Relaxed point defects in Sb16Se21S3 (P-1)

Each is one defect in a periodic cell, named by the atoms that it adds and removes. Nearby atoms may have rearranged, and its site needn't be the most stable one. Unless it was free, the lattice is the bulk crystal's, which may come from another functional.

One S vacancy (S5Sb32Se42, charge +2), relaxed in r2SCAN+rVV10:
79
Lattice="14.0461 -0.0598 -0.0015 -5.0119 13.1232 -0.0068 4.5357 6.5214 11.9805" pbc="T T T"
Sb 10.361 1.261 0.385
Sb -1.465 4.649 0.361
Sb 0.783 7.867 0.389
Sb 3.092 11.123 0.371
S 2.785 1.689 0.555
Se 5.201 4.859 0.632
Se 7.469 8.1 0.645
Se 9.731 11.379 0.636
Se 10.334 3.679 1.528
Se 0.826 10.3 1.535
Se 3.062 13.558 1.527
Se -1.48 7.04 1.59
Sb 14.286 1.035 1.722
Sb 2.467 4.276 1.7
Sb 7.014 10.844 1.712
Sb 4.69 7.59 1.768
Se 13.891 3.671 2.508
Se 2.099 6.962 2.529
Se 4.382 10.262 2.529
Se 6.654 13.506 2.517
Se 5.678 2.078 3.452
Se 8.068 5.331 3.486
Se -1.477 11.853 3.501
Sb 8.256 2.67 4.153
Sb 1.109 12.584 4.161
Sb 10.749 5.752 4.37
Se 6.892 8.611 4.443
Sb 13.077 9.162 4.351
Se 9.083 11.705 4.45
Se -2.81 15.162 4.431
Se 4.493 5.322 4.478
Se 11.053 3.27 5.305
Se 1.494 9.759 5.253
Se 3.833 13.055 5.274
S 13.303 6.481 5.471
Sb 6.785 6.177 5.657
Sb 11.281 12.699 5.653
Sb -0.603 16.069 5.663
Sb 8.622 9.699 6.059
Sb 14.166 3.52 6.323
Sb 2.368 6.795 6.329
Sb 4.46 10.126 6.308
Sb 6.839 13.475 6.312
S 0.361 13.03 6.486
Se 9.79 6.562 6.622
Se 12.041 9.761 6.632
Se 2.48 16.363 6.585
Se 4.579 7.727 7.502
Se 6.741 11.045 7.542
Se 9.117 14.234 7.49
Se 16.385 4.363 7.553
Sb 2.82 13.652 7.596
Sb 0.663 10.429 7.7
Sb 12.526 7.056 7.752
Sb 5.189 16.987 7.762
S 3.212 11.02 8.274
Se 5.521 14.291 8.426
Se 15.121 7.708 8.47
Se 7.829 17.5 8.479
Se 11.471 12.625 9.44
Se -0.321 15.915 9.435
Se 6.913 6.08 9.472
Se 9.177 9.324 9.479
Sb 8.88 11.999 10.247
Sb 6.531 8.74 10.275
Sb 11.108 15.307 10.288
Sb -0.707 18.561 10.267
Se 10.506 6.009 10.401
Se 12.745 9.277 10.419
Se 15.041 12.546 10.38
Se 3.253 15.921 10.424
Se 3.845 8.185 11.345
Se 6.119 11.481 11.336
Se 8.392 14.724 11.371
S 10.754 17.904 11.435
Sb 10.524 8.414 11.596
Sb 12.764 11.714 11.573
Sb 15.023 14.969 11.567
Sb 3.234 18.316 11.59

One S vacancy (S5Sb32Se42, charge +1, atomic moments summing to 0.5 μB), loosely relaxed in r2SCAN+rVV10:
79
Lattice="14.0461 -0.0598 -0.0015 -5.0119 13.1232 -0.0068 4.5357 6.5214 11.9805" pbc="T T T"
Sb -1.464 4.633 0.34
Sb 10.352 1.264 0.368
Sb 0.795 7.87 0.379
Sb 3.082 11.129 0.35
S 2.779 1.684 0.537
Se 5.209 4.858 0.618
Se 7.471 8.101 0.635
Se 9.726 11.382 0.629
Se 10.347 3.672 1.525
Se 0.84 10.292 1.534
Se 3.069 13.552 1.53
Se -1.456 7.015 1.585
Sb 14.294 1.031 1.708
Sb 2.474 4.275 1.687
Sb 7.014 10.848 1.706
Sb 4.698 7.585 1.753
Se 13.902 3.667 2.491
Se 2.11 6.957 2.517
Se 4.379 10.259 2.507
Se 6.653 13.508 2.498
Se 5.722 2.034 3.458
Se 8.095 5.357 3.489
Se -1.503 11.802 3.503
Sb 8.313 2.72 4.169
Sb 1.08 12.486 4.188
Sb 10.799 6 4.433
Se 6.875 8.609 4.398
Sb 12.74 9.007 4.357
Se 9.061 11.751 4.415
Se -2.787 15.16 4.416
Se 4.5 5.309 4.468
Se 11.098 3.305 5.305
Se 1.549 9.703 5.296
Se 3.865 13.042 5.293
S 13.246 6.523 5.513
Sb 6.78 6.196 5.631
Sb 11.27 12.698 5.623
Sb -0.558 16.042 5.635
Sb 8.58 9.739 6.019
Sb 4.314 10.159 6.23
Sb 6.796 13.527 6.28
Sb 14.191 3.511 6.352
Sb 2.38 6.775 6.355
S 0.361 12.999 6.497
Se 2.505 16.373 6.589
Se 9.777 6.583 6.721
Se 12.052 9.769 6.726
Se 4.561 7.741 7.473
Se 6.764 11.074 7.483
Se 9.116 14.245 7.479
Se 16.422 4.333 7.579
Sb 2.866 13.623 7.624
Sb 0.673 10.413 7.675
Sb 5.204 17.002 7.725
Sb 12.507 7.074 7.837
S 3.266 11.041 8.307
Se 5.535 14.285 8.44
Se 15.122 7.683 8.489
Se 7.846 17.503 8.499
Se 11.482 12.617 9.431
Se 6.918 6.072 9.471
Se 9.178 9.32 9.486
Se -0.306 15.907 9.453
Sb 8.876 11.987 10.225
Sb 6.531 8.74 10.25
Sb 11.109 15.297 10.273
Sb -0.707 18.559 10.253
Se 10.5 6.02 10.419
Se 12.73 9.278 10.439
Se 15.047 12.555 10.397
Se 3.249 15.915 10.433
Se 3.846 8.179 11.332
Se 6.132 11.474 11.317
Se 8.398 14.727 11.357
S 10.763 17.895 11.421
Sb 10.514 8.42 11.627
Sb 12.757 11.727 11.583
Sb 15.026 14.97 11.592
Sb 3.232 18.308 11.602

One Se vacancy (S6Sb32Se41, charge +2), loosely relaxed in r2SCAN+rVV10:
79
Lattice="14.0461 -0.0598 -0.0015 -5.0119 13.1232 -0.0068 4.5357 6.5214 11.9805" pbc="T T T"
Sb 10.333 1.25 0.375
Sb -1.481 4.631 0.367
Sb 0.818 7.878 0.401
Sb 3.079 11.152 0.387
S 2.784 1.703 0.518
Se 5.189 4.85 0.592
Se 7.49 8.079 0.633
Se 9.73 11.393 0.621
Se 10.311 3.649 1.529
Se 0.836 10.321 1.549
Se -1.466 7.042 1.576
Se 3.055 13.563 1.564
Sb 14.271 1.01 1.673
Sb 2.472 4.287 1.652
Sb 4.702 7.594 1.74
Sb 7.032 10.831 1.713
Se 13.892 3.663 2.491
Se 2.112 6.966 2.53
Se 4.392 10.256 2.516
Se 6.654 13.493 2.493
Se 5.792 2.033 3.546
Se 7.996 5.326 3.498
S 10.309 8.593 3.646
Se -1.483 11.884 3.552
Sb 8.468 2.708 4.215
Sb 10.622 6.006 4.317
Sb 12.845 9.065 4.263
Sb 1.175 12.447 4.275
Se 6.748 8.605 4.443
Se -2.756 15.186 4.417
Se 4.425 5.314 4.476
Se 9.014 11.905 4.461
Se 1.543 9.737 5.337
Se 3.869 13.039 5.34
Se 11.063 3.296 5.404
S 13.152 6.579 5.451
Sb 11.221 12.68 5.644
Sb -0.474 16.089 5.648
Sb 6.708 6.238 5.66
Sb 8.982 9.436 5.652
Sb 14.454 3.327 5.965
Sb 2.287 6.845 6.322
Sb 4.59 10.12 6.306
Sb 6.812 13.42 6.312
S 0.402 13.007 6.564
Se 9.629 6.61 6.65
Se 12.057 9.799 6.702
Se 2.537 16.333 6.671
Se 4.511 7.703 7.508
Se 6.807 11.018 7.516
Se 9.056 14.418 7.527
Se 16.216 4.369 7.571
Sb 12.414 7.329 7.677
Sb 0.826 10.459 7.741
Sb 2.885 13.5 7.712
Sb 4.954 16.827 7.716
S 3.303 10.984 8.36
Se 15.037 7.696 8.468
Se 5.519 14.267 8.483
Se 9.176 9.314 9.444
Se 11.466 12.615 9.411
Se -0.315 15.918 9.437
Se 6.917 6.085 9.462
Sb 6.539 8.753 10.23
Sb 8.869 11.977 10.198
Sb -0.698 18.566 10.246
Sb 11.116 15.299 10.283
Se 10.544 5.991 10.358
Se 12.722 9.246 10.413
Se 15.03 12.561 10.418
Se 3.261 15.928 10.433
Se 3.825 8.194 11.31
Se 6.105 11.495 11.302
Se 8.384 14.725 11.349
S 10.782 17.878 11.43
Sb 10.496 8.385 11.577
Sb 12.724 11.714 11.559
Sb 15.007 14.991 11.595
Sb 3.278 18.327 11.571

One Se vacancy (S6Sb32Se41, charge -2), relaxed in r2SCAN+rVV10:
79
Lattice="14.0461 -0.0598 -0.0015 -5.0119 13.1232 -0.0068 4.5357 6.5214 11.9805" pbc="T T T"
Sb -1.536 4.635 0.316
Sb 0.796 7.871 0.334
Sb 3.128 11.114 0.346
Sb 10.314 1.249 0.383
S 2.788 1.685 0.467
Se 5.18 4.816 0.608
Se 7.425 8.101 0.589
Se 9.694 11.381 0.64
Se 10.311 3.681 1.516
Se -1.475 7.02 1.541
Se 0.843 10.29 1.493
Se 3.054 13.563 1.536
Sb 2.556 4.251 1.623
Sb 14.244 1.047 1.733
Sb 4.72 7.54 1.689
Sb 6.991 10.841 1.716
Se 13.898 3.686 2.433
Se 2.11 6.925 2.463
Se 4.362 10.245 2.51
Se 6.639 13.524 2.524
Se 5.772 2.125 3.454
Se 8.094 5.396 3.504
Se -1.563 11.907 3.473
S 10.336 8.481 3.624
Sb 1.139 12.549 4.243
Sb 8.382 2.676 4.258
Sb 10.781 5.836 4.343
Sb 12.902 9.221 4.257
Se -2.765 15.245 4.382
Se 4.486 5.411 4.478
Se 6.742 8.696 4.522
Se 8.952 11.837 4.618
Se 11.15 3.115 5.334
Se 1.488 9.87 5.283
Se 3.768 13.118 5.305
S 13.262 6.591 5.447
Sb 6.764 6.259 5.621
Sb 9.163 9.37 5.588
Sb -0.508 16.087 5.603
Sb 11.23 12.797 5.658
Sb 14.247 3.546 6.326
Sb 2.468 6.936 6.367
Sb 4.786 10.289 6.479
S 0.27 13.132 6.478
Se 11.988 9.839 6.627
Se 2.51 16.42 6.627
Se 9.816 6.404 6.703
Sb 6.938 12.322 7.266
Se 16.461 4.516 7.54
Se 9.325 14.419 7.51
Se 4.631 7.821 7.601
Sb 12.503 7.11 7.724
Sb 0.726 10.507 7.677
Sb 2.873 13.644 7.692
Sb 5.324 16.819 7.705
S 3.216 11.092 8.35
Se 15.116 7.796 8.474
Se 7.887 17.556 8.473
Se 5.447 14.042 8.654
Se 9.083 9.361 9.328
Se 11.43 12.629 9.379
Se -0.336 15.9 9.433
Se 6.873 6.036 9.473
Sb 8.618 11.956 10.014
Sb 11.018 15.205 10.145
Sb 6.445 8.689 10.186
Sb -0.77 18.514 10.261
Se 10.449 6.066 10.376
Se 12.664 9.314 10.42
Se 14.974 12.579 10.433
Se 3.202 15.929 10.454
Se 6.128 11.443 11.246
Se 3.834 8.173 11.333
Se 8.344 14.753 11.321
Sb 10.387 8.525 11.532
S 10.704 17.95 11.459
Sb 12.621 11.762 11.571
Sb 14.962 14.991 11.62
Sb 3.23 18.33 11.598

One Se vacancy (S6Sb32Se41, charge -1, atomic moments summing to 0.5 μB), relaxed in r2SCAN+rVV10:
79
Lattice="14.0461 -0.0598 -0.0015 -5.0119 13.1232 -0.0068 4.5357 6.5214 11.9805" pbc="T T T"
Sb -1.516 4.634 0.312
Sb 0.779 7.87 0.33
Sb 3.082 11.12 0.336
Sb 10.334 1.225 0.366
S 2.767 1.674 0.501
Se 5.184 4.821 0.616
Se 7.432 8.097 0.614
Se 9.693 11.377 0.635
Se 10.322 3.66 1.506
Se -1.477 7.021 1.542
Se 0.818 10.288 1.503
Se 3.044 13.544 1.516
Sb 14.252 1.016 1.728
Sb 2.461 4.264 1.684
Sb 4.705 7.576 1.73
Sb 6.995 10.833 1.712
Se 13.875 3.672 2.457
Se 2.089 6.945 2.478
Se 4.35 10.249 2.496
Se 6.628 13.51 2.516
Se 5.752 2.145 3.429
Se 8.091 5.406 3.499
Se -1.636 11.923 3.483
S 10.313 8.528 3.623
Sb 8.372 2.73 4.223
Sb 12.867 9.247 4.246
Sb 1.099 12.573 4.235
Sb 10.804 5.852 4.333
Se -2.772 15.246 4.409
Se 4.486 5.409 4.465
Se 6.74 8.692 4.493
Se 8.845 11.872 4.719
Se 11.143 3.157 5.286
Se 1.471 9.878 5.257
Se 3.748 13.105 5.262
S 13.257 6.61 5.424
Sb 6.734 6.265 5.622
Sb 9.128 9.363 5.591
Sb -0.493 16.082 5.605
Sb 11.204 12.817 5.705
Sb 14.28 3.539 6.332
Sb 2.477 6.944 6.349
Sb 4.709 10.319 6.352
S 0.25 13.154 6.475
Se 11.99 9.846 6.634
Se 2.511 16.424 6.605
Se 9.833 6.403 6.705
Sb 6.973 12.184 7.311
Se 16.479 4.528 7.546
Se 9.308 14.413 7.528
Se 4.646 7.862 7.556
Sb 12.527 7.125 7.712
Sb 0.734 10.498 7.658
Sb 2.899 13.639 7.659
Sb 5.342 16.888 7.661
S 3.246 11.086 8.305
Se 15.138 7.803 8.464
Se 5.5 14.015 8.521
Se 7.894 17.573 8.462
Se 9.123 9.336 9.38
Se 11.436 12.614 9.439
Se -0.334 15.899 9.436
Se 6.874 6.047 9.468
Sb 6.476 8.694 10.218
Sb 8.768 11.952 10.193
Sb 11.036 15.228 10.188
Sb -0.769 18.517 10.252
Se 10.46 6.021 10.371
Se 12.686 9.3 10.425
Se 14.985 12.568 10.42
Se 3.207 15.91 10.428
Se 3.834 8.173 11.337
Se 6.118 11.457 11.302
Se 8.369 14.715 11.327
S 10.714 17.933 11.448
Sb 10.44 8.447 11.542
Sb 12.69 11.734 11.611
Sb 14.976 14.981 11.611
Sb 3.217 18.305 11.588

One Sb vacancy (S6Sb31Se42, charge -3), relaxed in r2SCAN+rVV10:
79
Lattice="14.0461 -0.0598 -0.0015 -5.0119 13.1232 -0.0068 4.5357 6.5214 11.9805" pbc="T T T"
Sb 3.129 11.118 0.349
Sb 10.252 1.38 0.449
S 2.794 1.688 0.546
Sb 0.663 7.903 0.486
Se 5.248 4.825 0.602
Se 9.767 11.351 0.627
Se 7.502 8.077 0.66
Se 0.905 10.353 1.533
Se 10.075 3.611 1.641
Se 3.036 13.475 1.551
Se -1.498 7.35 1.713
Sb 4.728 7.532 1.728
Sb 7.097 10.832 1.693
Sb 14.217 1.182 1.781
Sb 2.305 4.265 1.76
Se 13.813 3.731 2.353
Se 4.435 10.22 2.485
Se 6.647 13.519 2.519
Se 2.098 6.957 2.555
Se 5.726 2.044 3.449
Se 7.998 5.365 3.521
Se -1.513 11.921 3.465
S 10.285 8.582 3.67
Sb 8.412 2.756 4.109
Sb 12.786 9.094 4.188
Sb 1.111 12.486 4.203
Sb 10.704 5.956 4.293
Se 4.477 5.31 4.501
Se 6.787 8.588 4.479
Se 9.04 11.852 4.486
Se -2.791 15.208 4.46
Se 11.065 3.246 5.31
Se 1.571 9.758 5.316
Se 3.873 13.021 5.319
S 13.17 6.573 5.407
Sb 11.27 12.724 5.648
Sb -0.498 16.022 5.642
Sb 6.72 6.201 5.7
Sb 9.039 9.443 5.705
Sb 14.177 3.51 6.267
Sb 2.349 6.818 6.345
Sb 4.496 10.187 6.31
Sb 6.853 13.372 6.331
S 0.377 13.034 6.509
Se 9.73 6.533 6.642
Se 2.487 16.363 6.601
Se 12.003 9.841 6.661
Se 16.376 4.357 7.549
Se 4.528 7.724 7.526
Se 6.79 11.005 7.536
Se 9.13 14.277 7.496
Sb 2.88 13.642 7.646
Sb 12.44 7.124 7.717
Sb 0.726 10.448 7.682
Sb 5.203 16.901 7.725
S 3.249 11.03 8.324
Se 7.832 17.546 8.42
Se 15.063 7.686 8.463
Se 5.556 14.268 8.473
Se 11.526 12.594 9.421
Se -0.278 15.87 9.427
Se 6.906 6.09 9.469
Se 9.16 9.318 9.453
Sb 11.216 15.208 10.236
Sb 6.452 8.808 10.313
Sb 8.819 11.974 10.26
Sb -0.72 18.599 10.297
Se 10.502 6.022 10.402
Se 12.719 9.251 10.419
Se 3.263 15.92 10.429
Se 15.211 12.43 10.538
Se 3.865 8.16 11.322
Se 6.156 11.461 11.312
Se 8.427 14.685 11.352
S 10.825 17.869 11.431
Sb 10.443 8.459 11.577
Sb 12.863 11.677 11.598
Sb 15.076 14.888 11.609
Sb 3.199 18.336 11.561

One Sb vacancy (S6Sb31Se42, charge -2, atomic moments summing to 0.7 μB), relaxed in r2SCAN+rVV10:
79
Lattice="14.0461 -0.0598 -0.0015 -5.0119 13.1232 -0.0068 4.5357 6.5214 11.9805" pbc="T T T"
Sb 3.122 11.125 0.347
Sb 10.264 1.381 0.418
S 2.799 1.685 0.524
Sb 0.665 7.898 0.453
Se 5.195 4.827 0.636
Se 7.485 8.08 0.694
Se 9.747 11.392 0.654
Se 0.898 10.339 1.534
Se 10.185 3.628 1.614
Se 3.054 13.491 1.554
Sb 14.209 1.146 1.727
Sb 2.33 4.293 1.692
Se -1.479 7.251 1.687
Sb 4.715 7.557 1.739
Sb 7.076 10.834 1.707
Se 13.83 3.716 2.407
Se 2.086 6.94 2.54
Se 4.419 10.235 2.493
Se 6.66 13.527 2.51
Se 5.729 2.04 3.452
Se 8 5.352 3.502
Se -1.508 11.922 3.465
S 10.297 8.588 3.649
Sb 8.411 2.75 4.135
Sb 12.79 9.095 4.204
Sb 1.107 12.491 4.207
Sb 10.695 5.964 4.294
Se -2.805 15.218 4.436
Se 4.461 5.306 4.489
Se 6.783 8.591 4.46
Se 9.041 11.871 4.477
Se 11.059 3.26 5.313
Se 1.58 9.748 5.316
Se 3.884 13.019 5.318
S 13.157 6.581 5.406
Sb 11.272 12.741 5.635
Sb -0.515 16.021 5.632
Sb 6.713 6.204 5.674
Sb 9.037 9.448 5.678
Sb 14.175 3.512 6.303
Sb 2.347 6.808 6.348
Sb 4.492 10.191 6.312
Sb 6.867 13.372 6.334
S 0.382 13.033 6.512
Se 9.715 6.546 6.636
Se 2.484 16.357 6.6
Se 12.01 9.847 6.653
Se 4.528 7.717 7.518
Se 6.799 11.006 7.53
Se 9.142 14.277 7.512
Se 16.383 4.346 7.561
Sb 2.893 13.639 7.641
Sb 12.432 7.131 7.715
Sb 0.736 10.439 7.675
Sb 5.203 16.909 7.727
S 3.257 11.024 8.329
Se 7.823 17.557 8.436
Se 15.058 7.68 8.463
Se 5.561 14.277 8.472
Se 6.898 6.076 9.473
Se 9.171 9.322 9.454
Se 11.523 12.583 9.475
Se -0.273 15.872 9.48
Sb 6.47 8.788 10.276
Sb 8.809 11.972 10.263
Sb 11.208 15.208 10.264
Sb -0.737 18.596 10.301
Se 10.494 6.026 10.409
Se 12.729 9.253 10.435
Se 3.256 15.913 10.441
Se 15.191 12.445 10.534
Se 3.862 8.19 11.298
Se 6.116 11.456 11.278
Se 8.422 14.693 11.354
S 10.813 17.867 11.438
Sb 10.442 8.452 11.589
Sb 12.893 11.659 11.625
Sb 15.102 14.868 11.641
Sb 3.2 18.34 11.574

One interstitial S atom (S7Sb32Se42, charge -2), loosely relaxed in r2SCAN+rVV10:
81
Lattice="14.0461 -0.0598 -0.0015 -5.0119 13.1232 -0.0068 4.5357 6.5214 11.9805" pbc="T T T"
Sb 10.391 1.336 0.265
Sb -1.472 4.621 0.326
Sb 0.751 7.8 0.279
Sb 3.31 10.986 0.279
S 2.539 1.836 0.388
Se 5.115 4.896 0.613
Se 9.635 11.431 0.634
Se 7.403 8.132 0.655
Se 10.336 3.691 1.518
Se 0.853 10.211 1.473
Se 3.162 13.58 1.503
Sb 14.266 1.063 1.614
Sb 2.407 4.246 1.59
Se -1.493 7.015 1.556
S -0.195 13.408 1.607
Sb 4.656 7.523 1.729
Sb 7.017 10.878 1.709
Se 13.847 3.693 2.484
Se 2.05 6.962 2.478
Se 4.339 10.256 2.547
Se 6.615 13.533 2.455
Se 8.048 5.364 3.553
Se 5.852 2.206 3.655
S 10.314 8.55 3.705
Se -1.604 11.745 3.661
Sb 0.985 12.593 4.103
Sb 8.425 2.742 4.303
Sb 10.663 5.991 4.356
Se 6.772 8.602 4.426
Sb 12.836 9.09 4.358
Se -2.725 15.163 4.43
Se 4.47 5.331 4.465
Se 9.023 11.855 4.454
Se 1.575 9.738 5.296
Se 3.897 13.03 5.299
Se 11.151 3.25 5.414
S 13.227 6.489 5.525
Sb 6.664 6.262 5.703
Sb 8.968 9.464 5.697
Sb 11.156 12.78 5.762
Sb -0.605 16.121 5.772
Sb 6.785 13.394 6.247
Sb 2.288 6.892 6.255
Sb 4.47 10.211 6.291
Sb 14.145 3.536 6.359
S 0.354 13.064 6.511
Se 9.752 6.53 6.726
Se 2.586 16.375 6.717
Se 12.054 9.749 6.752
Se 4.523 7.725 7.432
Se 6.795 11.004 7.445
Se 16.395 4.402 7.529
Se 9.109 14.254 7.482
Sb 2.887 13.63 7.649
Sb 0.732 10.445 7.682
Sb 12.491 7.079 7.796
Sb 5.257 16.873 7.802
S 3.283 11.012 8.344
Se 15.13 7.7 8.446
Se 5.568 14.207 8.452
Se 7.914 17.492 8.543
Se 11.466 12.6 9.438
Se 6.938 6.114 9.506
Se 9.15 9.274 9.504
Se -0.309 15.921 9.456
Sb 6.5 8.787 10.028
Sb 8.893 11.831 10.137
Sb -0.55 18.595 10.172
Se 12.98 9.35 10.318
Sb 11.108 15.304 10.284
Se 3.249 15.658 10.322
Se 10.51 6.013 10.394
Se 15.019 12.566 10.386
Se 6.055 11.531 11.243
Se 3.751 8.229 11.261
Se 8.324 14.785 11.361
Sb 12.811 11.622 11.546
S 10.605 17.901 11.468
Sb 1.077 15.003 11.579
Sb 3.582 18.172 11.94
Sb 10.74 8.134 11.978

One interstitial S atom (S7Sb32Se42, charge -1, atomic moments summing to 0.7 μB), relaxed in r2SCAN+rVV10:
81
Lattice="14.0461 -0.0598 -0.0015 -5.0119 13.1232 -0.0068 4.5357 6.5214 11.9805" pbc="T T T"
Sb 10.327 1.32 0.268
Sb -1.475 4.622 0.342
Sb 0.74 7.858 0.296
Sb 3.249 11.049 0.296
S 2.445 1.9 0.483
Se 5.099 4.855 0.678
Se 7.394 8.146 0.677
Se 9.636 11.459 0.686
S -0.543 13.651 1.335
Se 10.304 3.682 1.513
Se 0.836 10.328 1.471
Se 3.044 13.545 1.48
Se -1.493 7.041 1.555
Sb 14.127 1.046 1.726
Sb 2.358 4.379 1.714
Sb 6.99 10.861 1.722
Sb 4.677 7.558 1.751
Se 13.793 3.725 2.538
Se 2.038 7.04 2.522
Se 4.326 10.255 2.544
Se 6.533 13.532 2.494
Se 8.069 5.334 3.523
Se 5.871 2.114 3.592
Se -1.514 11.763 3.6
S 10.343 8.54 3.664
Sb 8.425 2.691 4.277
Sb 10.707 5.965 4.333
Sb 12.873 9.105 4.324
Sb 1.133 12.489 4.273
Se 6.791 8.593 4.432
Se 9.04 11.85 4.444
Se -2.721 15.161 4.388
Se 4.489 5.32 4.462
Se 1.587 9.753 5.296
Se 3.891 13.016 5.297
Se 11.176 3.222 5.383
S 13.256 6.477 5.487
Sb 9.032 9.427 5.65
Sb 6.738 6.22 5.661
Sb 11.228 12.75 5.677
Sb -0.552 16.07 5.684
Sb 14.153 3.534 6.329
Sb 2.367 6.822 6.282
Sb 4.533 10.17 6.337
Sb 6.881 13.357 6.271
S 0.368 13.046 6.541
Se 9.769 6.519 6.689
Se 12.081 9.757 6.716
Se 2.59 16.351 6.686
Se 16.423 4.376 7.517
Se 4.571 7.703 7.473
Se 6.841 10.974 7.488
Se 9.143 14.243 7.467
Sb 0.761 10.405 7.71
Sb 2.959 13.625 7.682
Sb 12.52 7.063 7.756
Sb 5.285 16.871 7.764
Se 15.146 7.672 8.441
S 3.308 10.997 8.368
Se 5.602 14.205 8.446
Se 7.925 17.49 8.513
Se 6.924 6.121 9.543
Se 9.13 9.261 9.539
Se 11.437 12.607 9.468
Se -0.314 15.943 9.48
Sb 6.477 8.78 10.072
Sb 8.878 11.873 10.226
Sb -0.599 18.579 10.233
Se 10.529 5.991 10.343
Se 12.992 9.372 10.293
Sb 11.08 15.297 10.299
Se 3.253 15.617 10.302
Se 15.002 12.577 10.388
Se 3.717 8.245 11.331
Se 6.022 11.555 11.321
Se 8.349 14.744 11.364
S 10.621 17.914 11.477
Sb 12.816 11.631 11.569
Sb 1.074 15.003 11.588
Sb 10.67 8.243 11.781
Sb 3.489 18.179 11.783

One interstitial Se atom (S6Sb32Se43, charge -2), relaxed in r2SCAN+rVV10:
81
Lattice="14.0461 -0.0598 -0.0015 -5.0119 13.1232 -0.0068 4.5357 6.5214 11.9805" pbc="T T T"
Se 6.846 8.537 0.212
Sb 10.401 1.143 0.301
Sb 0.947 7.96 0.276
Sb -1.449 4.66 0.372
Sb 3.142 11.14 0.377
S 2.796 1.74 0.597
Se 5.225 5.019 0.71
Se 9.615 11.359 0.714
Se 8.609 7.495 1.356
Se 10.341 3.825 1.54
Se 0.812 10.31 1.547
Se 3.113 13.629 1.548
Se -1.545 7.032 1.592
Sb 14.26 1.018 1.735
Sb 2.495 4.288 1.708
Sb 6.831 10.929 1.736
Sb 4.563 7.632 1.841
Se 13.896 3.695 2.515
Se 1.97 6.962 2.531
Se 4.251 10.367 2.642
Se 6.644 13.673 2.565
Se 5.664 2.071 3.624
Se 7.942 5.219 3.577
Se -1.538 11.88 3.558
S 10.431 8.567 3.779
Sb 8.168 2.631 4.21
Sb 1.018 12.611 4.238
Sb 12.92 9.174 4.346
Se 4.404 5.569 4.402
Sb 10.693 5.956 4.412
Se 6.828 8.606 4.444
Se 8.946 11.758 4.404
Se -2.842 15.129 4.486
Se 1.613 9.755 5.348
Se 11.188 3.155 5.383
Se 3.855 12.965 5.361
S 13.211 6.459 5.467
Sb 6.556 6.23 5.643
Sb 9.021 9.391 5.722
Sb 11.022 12.75 5.673
Sb 2.47 6.891 6.142
Sb 13.822 3.602 6.285
Sb 6.715 13.31 6.282
Sb 4.545 10.156 6.389
Sb -1.16 15.805 6.445
S 0.395 12.983 6.606
Se 9.706 6.522 6.74
Se 12.134 9.784 6.733
Se 2.553 16.252 6.708
Se 9.011 14.24 7.416
Se 16.342 4.519 7.521
Se 4.554 7.714 7.542
Se 6.823 10.958 7.559
Sb 0.797 10.343 7.741
Sb 2.863 13.575 7.681
Sb 12.519 7.071 7.789
Sb 5.117 16.812 7.776
S 3.306 10.955 8.415
Se 15.137 7.617 8.451
Se 5.555 14.192 8.487
Se 7.866 17.516 8.571
Sb 11.465 15.017 8.986
Se 11.635 12.388 9.337
Se 6.914 6.091 9.547
Se -0.052 15.914 9.468
Se 9.237 9.405 9.572
Sb 9.026 12.006 10.237
Sb 6.572 8.831 10.311
Se 3.539 16.044 10.331
Sb -0.587 18.515 10.27
Se 10.475 6.135 10.444
Se 12.775 9.112 10.397
Se 15.103 12.567 10.403
Se 3.885 8.194 11.341
Se 6.187 11.5 11.326
Se 8.147 14.893 11.442
S 10.427 18.22 11.563
Sb 3.353 18.26 11.662
Sb 10.655 8.426 11.753
Sb 13.031 11.577 11.783
Sb 15.272 14.859 11.813

One interstitial Se atom (S6Sb32Se43, charge -1, atomic moments summing to 0.5 μB), loosely relaxed in r2SCAN+rVV10:
81
Lattice="14.0461 -0.0598 -0.0015 -5.0119 13.1232 -0.0068 4.5357 6.5214 11.9805" pbc="T T T"
Sb 10.363 1.176 0.342
Sb 0.885 7.94 0.309
Se 6.909 8.528 0.253
Sb -1.475 4.658 0.383
Sb 3.105 11.166 0.386
S 2.756 1.725 0.588
Se 5.191 4.984 0.69
Se 9.589 11.353 0.721
Se 8.663 7.409 1.422
Se 10.312 3.832 1.557
Se -1.571 7.036 1.587
Se 0.789 10.305 1.551
Se 3.071 13.618 1.564
Sb 14.3 1.044 1.719
Sb 2.472 4.324 1.709
Sb 4.583 7.69 1.79
Sb 6.854 10.993 1.784
Se 13.891 3.695 2.522
Se 1.992 6.967 2.551
Se 4.23 10.342 2.631
Se 6.634 13.675 2.575
Se 5.726 2.013 3.547
Se 7.984 5.203 3.625
Se -1.509 11.874 3.559
S 10.395 8.601 3.777
Sb 8.331 2.603 4.291
Sb 12.869 9.15 4.346
Sb 1.097 12.462 4.282
Sb 10.67 5.942 4.391
Se -2.815 15.195 4.39
Se 4.447 5.316 4.484
Se 6.785 8.566 4.483
Se 9.004 11.841 4.469
Se 11.102 3.199 5.357
Se 1.578 9.758 5.368
Se 3.851 12.972 5.366
S 13.206 6.512 5.476
Sb 6.707 6.188 5.726
Sb 9.016 9.424 5.729
Sb 11.177 12.793 5.672
Sb -0.635 16.057 5.678
Sb 14.044 3.582 6.321
Sb 2.346 6.858 6.291
Sb 6.804 13.335 6.269
Sb 4.556 10.119 6.386
S 0.396 12.987 6.594
Se 9.665 6.551 6.718
Se 12.085 9.815 6.733
Se 2.499 16.279 6.694
Se 9.094 14.25 7.418
Se 16.382 4.374 7.467
Se 4.53 7.684 7.545
Se 6.816 10.98 7.546
Sb 0.751 10.424 7.739
Sb 2.903 13.574 7.706
Sb 12.489 7.099 7.787
Sb 5.202 16.843 7.785
S 3.289 10.98 8.392
Se 15.096 7.64 8.472
Se 5.584 14.216 8.463
Se 7.855 17.505 8.534
Sb 11.301 15.122 9.334
Se 11.565 12.493 9.411
Se -0.175 15.86 9.437
Se 6.879 6.055 9.546
Se 9.186 9.379 9.54
Sb 8.953 11.986 10.244
Sb 6.503 8.798 10.309
Se 3.514 16.01 10.343
Sb -0.622 18.484 10.273
Se 10.455 6.093 10.439
Se 12.748 9.106 10.38
Se 15.083 12.545 10.416
Se 3.853 8.178 11.334
Se 6.15 11.489 11.316
Se 8.147 14.866 11.437
S 10.434 18.23 11.61
Sb 10.587 8.438 11.669
Sb 3.324 18.24 11.663
Sb 12.968 11.59 11.777
Sb 15.223 14.876 11.771
